Relaxed surfaces of YTaO4 (P2/c)

Miller indices refer to the conventional cell with roughly a = 5.1 Å, b = 5.5 Å, c = 5.3 Å, beta = 96.5°. A slab's termination, or an adsorbate's site, needn't be the most stable one. Unless it was free, the lattice is the bulk crystal's, which may come from another functional.

A (010) slab with OH added as an adsorbate (1 H, 33 O, 8 Ta and 8 Y atoms, net moment 1 μB), relaxed in r2SCAN with the first 24 atoms held:
50
Lattice="4.5174 5.2712 0 -5.7137 5.2712 0 0 0 25.3008" pbc="T T F"
O -1.725 2.402 6.392
O -4.288 5.505 6.392
O 0.828 5.505 6.392
O -2.323 7.673 6.392
Y -0.449 3.953 7.324
Y -1.047 9.225 7.324
Ta -3.306 6.589 7.5
Ta 1.81 6.589 7.5
O 1.047 2.577 8.231
O -1.944 5.33 8.231
O 3.171 5.33 8.231
O 0.449 7.848 8.231
O -1.683 2.675 9.059
O -4.33 5.232 9.059
O 0.785 5.232 9.059
O -2.281 7.946 9.059
Ta -3.006 3.953 9.735
Ta 2.109 3.953 9.735
Y -0.15 1.318 10.106
Y -0.748 6.589 10.106
O 0.935 3.127 10.914
O -1.832 4.78 10.914
O 3.283 4.78 10.914
O 0.337 8.398 10.914
O -1.504 2.114 11.913
O -4.486 5.788 11.891
O 0.635 5.767 11.865
O -2.147 7.408 11.858
Y -0.455 3.955 12.685
Y -1.046 9.225 12.684
Ta -3.303 6.606 13.066
Ta 1.795 6.574 13.077
O -1.996 5.316 13.738
O 0.496 7.877 13.711
O 1.067 2.606 13.802
O 3.122 5.268 13.791
O -4.4 5.183 14.544
O 0.771 5.251 14.499
O -2.185 8.017 14.461
O -1.664 2.67 14.586
Ta -3.061 3.911 15.29
Ta 2.161 3.984 15.286
Y -0.077 1.377 15.491
Y -0.806 6.532 15.461
O -3.75 7.534 16.331
O -2.115 5.019 16.407
O 3.106 5.054 16.418
O 0.476 8.089 16.394
O 0.393 3.67 16.483
H 0.57 3.707 17.431

A (010) slab with OH added as an adsorbate (1 H, 33 O, 8 Ta and 8 Y atoms, net moment 1 μB), relaxed in r2SCAN with the first 24 atoms held:
50
Lattice="4.5174 5.2712 0 -5.7137 5.2712 0 0 0 25.3008" pbc="T T F"
O -1.725 2.402 6.392
O -4.288 5.505 6.392
O 0.828 5.505 6.392
O -2.323 7.673 6.392
Y -0.449 3.953 7.324
Y -1.047 9.225 7.324
Ta -3.306 6.589 7.5
Ta 1.81 6.589 7.5
O 1.047 2.577 8.231
O -1.944 5.33 8.231
O 3.171 5.33 8.231
O 0.449 7.848 8.231
O -1.683 2.675 9.059
O -4.33 5.232 9.059
O 0.785 5.232 9.059
O -2.281 7.946 9.059
Ta -3.006 3.953 9.735
Ta 2.109 3.953 9.735
Y -0.15 1.318 10.106
Y -0.748 6.589 10.106
O 0.935 3.127 10.914
O -1.832 4.78 10.914
O 3.283 4.78 10.914
O 0.337 8.398 10.914
O -1.535 2.143 11.881
O -4.487 5.77 11.885
O 0.637 5.76 11.904
O -2.131 7.411 11.874
Y -0.457 3.952 12.69
Y -1.045 9.226 12.692
Ta -3.3 6.585 13.062
Ta 1.818 6.595 13.073
O 1.1 2.624 13.741
O -1.971 5.314 13.734
O 0.482 7.867 13.743
O 3.133 5.313 13.753
O -2.24 7.946 14.53
O -1.653 2.706 14.556
O -4.355 5.231 14.559
O 0.767 5.218 14.618
Ta 2.104 3.904 15.266
Ta -3.016 3.966 15.303
Y -0.175 1.33 15.514
Y -0.745 6.598 15.479
O 1.175 2.846 16.416
O 3.232 4.853 16.412
O -2.033 5.057 16.41
O 0.47 8.194 16.401
O -1.452 1.496 17.447
H 3.306 6.266 18.238

A (010) slab with OH added as an adsorbate (1 H, 33 O, 8 Ta and 8 Y atoms, net moment 1 μB), relaxed in r2SCAN with the first 24 atoms held:
50
Lattice="4.5174 5.2712 0 -5.7137 5.2712 0 0 0 25.3008" pbc="T T F"
O -1.725 2.402 6.392
O -4.288 5.505 6.392
O 0.828 5.505 6.392
O -2.323 7.673 6.392
Y -0.449 3.953 7.324
Y -1.047 9.225 7.324
Ta -3.306 6.589 7.5
Ta 1.81 6.589 7.5
O 1.047 2.577 8.231
O -1.944 5.33 8.231
O 3.171 5.33 8.231
O 0.449 7.848 8.231
O -1.683 2.675 9.059
O -4.33 5.232 9.059
O 0.785 5.232 9.059
O -2.281 7.946 9.059
Ta -3.006 3.953 9.735
Ta 2.109 3.953 9.735
Y -0.15 1.318 10.106
Y -0.748 6.589 10.106
O 0.935 3.127 10.914
O -1.832 4.78 10.914
O 3.283 4.78 10.914
O 0.337 8.398 10.914
O 0.646 5.769 11.83
O -1.523 2.115 11.892
O -4.5 5.784 11.909
O -2.121 7.412 11.882
Y -0.441 3.946 12.676
Y -1.042 9.225 12.698
Ta 1.794 6.565 13.048
Ta -3.279 6.581 13.08
O -1.985 5.274 13.712
O 0.493 7.845 13.739
O 1.111 2.613 13.789
O 3.128 5.311 13.812
O 0.698 5.125 14.401
O -2.256 7.889 14.546
O -1.633 2.692 14.571
O -4.342 5.235 14.565
Ta 2.043 3.885 15.276
Ta -2.955 3.989 15.292
Y -0.217 1.228 15.482
Y -0.638 6.594 15.475
O 3.67 4.402 16.337
O 1.083 2.834 16.414
O -1.952 5.058 16.397
O 0.529 8.231 16.406
O 1.961 5.693 16.488
H 2.029 5.506 17.433

A (010) slab (32 O, 8 Ta and 8 Y atoms), relaxed in r2SCAN with the first 24 atoms held:
48
Lattice="4.5174 5.2712 0 -5.7137 5.2712 0 0 0 25.3008" pbc="T T F"
O -1.725 2.402 6.392
O -4.288 5.505 6.392
O 0.828 5.505 6.392
O -2.323 7.673 6.392
Y -0.449 3.953 7.324
Y -1.047 9.225 7.324
Ta -3.306 6.589 7.5
Ta 1.81 6.589 7.5
O 1.047 2.577 8.231
O -1.944 5.33 8.231
O 3.171 5.33 8.231
O 0.449 7.848 8.231
O -1.683 2.675 9.059
O -4.33 5.232 9.059
O 0.785 5.232 9.059
O -2.281 7.946 9.059
Ta -3.006 3.953 9.735
Ta 2.109 3.953 9.735
Y -0.15 1.318 10.106
Y -0.748 6.589 10.106
O 0.935 3.127 10.914
O -1.832 4.78 10.914
O 3.283 4.78 10.914
O 0.337 8.398 10.914
O -1.532 2.144 11.888
O -4.479 5.761 11.885
O 0.636 5.762 11.887
O -2.131 7.415 11.885
Y -0.447 3.952 12.694
Y -1.046 9.224 12.695
Ta -3.304 6.586 13.064
Ta 1.811 6.587 13.066
O 1.086 2.594 13.741
O -1.981 5.308 13.741
O 3.133 5.307 13.741
O 0.489 7.866 13.742
O -1.645 2.692 14.574
O -4.369 5.207 14.568
O 0.747 5.208 14.571
O -2.244 7.963 14.571
Ta -3.008 3.948 15.301
Ta 2.108 3.95 15.301
Y -0.148 1.314 15.476
Y -0.75 6.584 15.477
O 1.126 2.864 16.41
O -2.03 5.037 16.409
O 3.089 5.037 16.408
O 0.525 8.136 16.41

A (010) slab (32 O, 8 Ta and 8 Y atoms), relaxed in HSE06+D4 with the first 24 atoms held:
48
Lattice="4.5174 5.2712 0 -5.7137 5.2712 0 0 0 25.3008" pbc="T T F"
O -1.725 2.402 6.392
O -4.288 5.505 6.392
O 0.828 5.505 6.392
O -2.323 7.673 6.392
Y -0.449 3.953 7.324
Y -1.047 9.225 7.324
Ta -3.306 6.589 7.5
Ta 1.81 6.589 7.5
O 1.047 2.577 8.231
O -1.944 5.33 8.231
O 3.171 5.33 8.231
O 0.449 7.848 8.231
O -1.683 2.675 9.059
O -4.33 5.232 9.059
O 0.785 5.232 9.059
O -2.281 7.946 9.059
Ta -3.006 3.953 9.735
Ta 2.109 3.953 9.735
Y -0.15 1.318 10.106
Y -0.748 6.589 10.106
O 0.935 3.127 10.914
O -1.832 4.78 10.914
O 3.283 4.78 10.914
O 0.337 8.398 10.914
O -1.53 2.143 11.861
O -4.483 5.764 11.861
O 0.632 5.764 11.861
O -2.128 7.414 11.861
Y -0.449 3.953 12.659
Y -1.047 9.225 12.659
Ta -3.306 6.589 13.03
Ta 1.81 6.589 13.03
O 1.089 2.6 13.698
O -1.986 5.307 13.698
O 3.129 5.307 13.698
O 0.491 7.871 13.698
O -1.649 2.688 14.52
O -4.364 5.218 14.52
O 0.752 5.218 14.52
O -2.247 7.96 14.52
Ta -3.006 3.953 15.243
Ta 2.109 3.953 15.243
Y -0.15 1.318 15.415
Y -0.748 6.589 15.415
O 1.125 2.87 16.341
O -2.022 5.037 16.341
O 3.094 5.037 16.341
O 0.526 8.141 16.341

A (010) slab with OH added as an adsorbate (1 H, 33 O, 8 Ta and 8 Y atoms, net moment 1 μB), relaxed in HSE06+D4 with the first 24 atoms held:
50
Lattice="4.5174 5.2712 0 -5.7137 5.2712 0 0 0 25.3008" pbc="T T F"
O -1.725 2.402 6.392
O -4.288 5.505 6.392
O 0.828 5.505 6.392
O -2.323 7.673 6.392
Y -0.449 3.953 7.324
Y -1.047 9.225 7.324
Ta -3.306 6.589 7.5
Ta 1.81 6.589 7.5
O 1.047 2.577 8.231
O -1.944 5.33 8.231
O 3.171 5.33 8.231
O 0.449 7.848 8.231
O -1.683 2.675 9.059
O -4.33 5.232 9.059
O 0.785 5.232 9.059
O -2.281 7.946 9.059
Ta -3.006 3.953 9.735
Ta 2.109 3.953 9.735
Y -0.15 1.318 10.106
Y -0.748 6.589 10.106
O 0.935 3.127 10.914
O -1.832 4.78 10.914
O 3.283 4.78 10.914
O 0.337 8.398 10.914
O 0.644 5.773 11.8
O -1.522 2.114 11.861
O -4.504 5.784 11.882
O -2.121 7.412 11.854
Y -0.444 3.95 12.641
Y -1.045 9.225 12.662
Ta -3.282 6.583 13.043
Ta 1.793 6.569 13.011
O 1.108 2.617 13.744
O -1.994 5.274 13.667
O 0.491 7.846 13.695
O 3.12 5.312 13.771
O 0.695 5.128 14.343
O -1.641 2.689 14.508
O -4.342 5.242 14.515
O -2.268 7.887 14.496
Ta 2.037 3.889 15.217
Ta -2.964 3.986 15.233
Y -0.217 1.24 15.413
Y -0.648 6.592 15.408
O 1.08 2.84 16.346
O 3.669 4.418 16.279
O -1.953 5.051 16.327
O 0.525 8.224 16.333
O 1.961 5.683 16.415
H 2.022 5.499 17.357
